Relaxed structures: TiPt5P

Biaxial strain was applied to TiPt5P in the (001) plane. Positive strain is tensile. Indices refer to the conventional cell of the ordered crystal (P4/mmm). The atoms and the rest of the lattice relaxed, so that the only stress is the imposed one.

TiPt5P (P4/mmm), relaxed in PBEsol (VASP):
{"group": "P4/mmm", "cell": {"a": 3.916, "c": 6.829}, "sites": [["P", "1d", 0.5, 0.5, 0.5], ["Pt", "1c", 0.5, 0.5, 0], ["Pt", "4i", 0, 0.5, 0.2868], ["Ti", "1a", 0, 0, 0]]}

TiPt5P (P4/mmm), relaxed in OFR2 (VASP):
{"group": "P4/mmm", "cell": {"a": 3.922, "c": 6.861}, "sites": [["P", "1d", 0.5, 0.5, 0.5], ["Pt", "1c", 0.5, 0.5, 0], ["Pt", "4i", 0, 0.5, 0.2857], ["Ti", "1a", 0, 0, 0]]}

TiPt5P (P4/mmm), +1% biaxial strain in the (001) plane, relaxed in r2SCAN (VASP):
{"group": "P4/mmm", "cell": {"a": 3.976, "c": 6.805}, "sites": [["P", "1d", 0.5, 0.5, 0.5], ["Pt", "1c", 0.5, 0.5, 0], ["Pt", "4i", 0, 0.5, 0.2868], ["Ti", "1a", 0, 0, 0]]}

TiPt5P (P4/mmm), +1% biaxial strain in the (001) plane, relaxed in PBEsol (VASP):
{"group": "P4/mmm", "cell": {"a": 3.955, "c": 6.754}, "sites": [["P", "1d", 0.5, 0.5, 0.5], ["Pt", "1c", 0.5, 0.5, 0], ["Pt", "4i", 0, 0.5, 0.2866], ["Ti", "1a", 0, 0, 0]]}

TiPt5P (P4/mmm), +1% biaxial strain in the (001) plane, relaxed in OFR2 (VASP):
{"group": "P4/mmm", "cell": {"a": 3.961, "c": 6.784}, "sites": [["P", "1d", 0.5, 0.5, 0.5], ["Pt", "1c", 0.5, 0.5, 0], ["Pt", "4i", 0, 0.5, 0.2855], ["Ti", "1a", 0, 0, 0]]}

TiPt5P (P4/mmm), +2% biaxial strain in the (001) plane, relaxed in r2SCAN (VASP):
{"group": "P4/mmm", "cell": {"a": 4.015, "c": 6.731}, "sites": [["P", "1d", 0.5, 0.5, 0.5], ["Pt", "1c", 0.5, 0.5, 0], ["Pt", "4i", 0, 0.5, 0.2862], ["Ti", "1a", 0, 0, 0]]}

TiPt5P (P4/mmm), +2% biaxial strain in the (001) plane, relaxed in PBEsol (VASP):
{"group": "P4/mmm", "cell": {"a": 3.994, "c": 6.681}, "sites": [["P", "1d", 0.5, 0.5, 0.5], ["Pt", "1c", 0.5, 0.5, 0], ["Pt", "4i", 0, 0.5, 0.286], ["Ti", "1a", 0, 0, 0]]}

TiPt5P (P4/mmm), +2% biaxial strain in the (001) plane, relaxed in OFR2 (VASP):
{"group": "P4/mmm", "cell": {"a": 4.001, "c": 6.707}, "sites": [["P", "1d", 0.5, 0.5, 0.5], ["Pt", "1c", 0.5, 0.5, 0], ["Pt", "4i", 0, 0.5, 0.285], ["Ti", "1a", 0, 0, 0]]}

TiPt5P (P4/mmm), +3% biaxial strain in the (001) plane, relaxed in r2SCAN (VASP):
{"group": "P4/mmm", "cell": {"a": 4.054, "c": 6.662}, "sites": [["P", "1d", 0.5, 0.5, 0.5], ["Pt", "1c", 0.5, 0.5, 0], ["Pt", "4i", 0, 0.5, 0.2851], ["Ti", "1a", 0, 0, 0]]}

TiPt5P (P4/mmm), +3% biaxial strain in the (001) plane, relaxed in PBEsol (VASP):
{"group": "P4/mmm", "cell": {"a": 4.034, "c": 6.612}, "sites": [["P", "1d", 0.5, 0.5, 0.5], ["Pt", "1c", 0.5, 0.5, 0], ["Pt", "4i", 0, 0.5, 0.2851], ["Ti", "1a", 0, 0, 0]]}

TiPt5P (P4/mmm), +3% biaxial strain in the (001) plane, relaxed in OFR2 (VASP):
{"group": "P4/mmm", "cell": {"a": 4.04, "c": 6.635}, "sites": [["P", "1d", 0.5, 0.5, 0.5], ["Pt", "1c", 0.5, 0.5, 0], ["Pt", "4i", 0, 0.5, 0.2841], ["Ti", "1a", 0, 0, 0]]}

TiPt5P (P4/mmm), +3% biaxial strain in the (001) plane, other dimensions held, relaxed in r2SCAN (VASP):
{"group": "P4/mmm", "cell": {"a": 4.054, "c": 6.88}, "sites": [["P", "1d", 0.5, 0.5, 0.5], ["Pt", "1c", 0.5, 0.5, 0], ["Pt", "4i", 0, 0.5, 0.2851], ["Ti", "1a", 0, 0, 0]]}

TiPt5P (P4/mmm), +3% biaxial strain in the (001) plane, other dimensions held, relaxed in PBEsol (VASP):
{"group": "P4/mmm", "cell": {"a": 4.034, "c": 6.829}, "sites": [["P", "1d", 0.5, 0.5, 0.5], ["Pt", "1c", 0.5, 0.5, 0], ["Pt", "4i", 0, 0.5, 0.2852], ["Ti", "1a", 0, 0, 0]]}

TiPt5P (P4/mmm), +3% biaxial strain in the (001) plane, other dimensions held, relaxed in OFR2 (VASP):
{"group": "P4/mmm", "cell": {"a": 4.04, "c": 6.861}, "sites": [["P", "1d", 0.5, 0.5, 0.5], ["Pt", "1c", 0.5, 0.5, 0], ["Pt", "4i", 0, 0.5, 0.2835], ["Ti", "1a", 0, 0, 0]]}
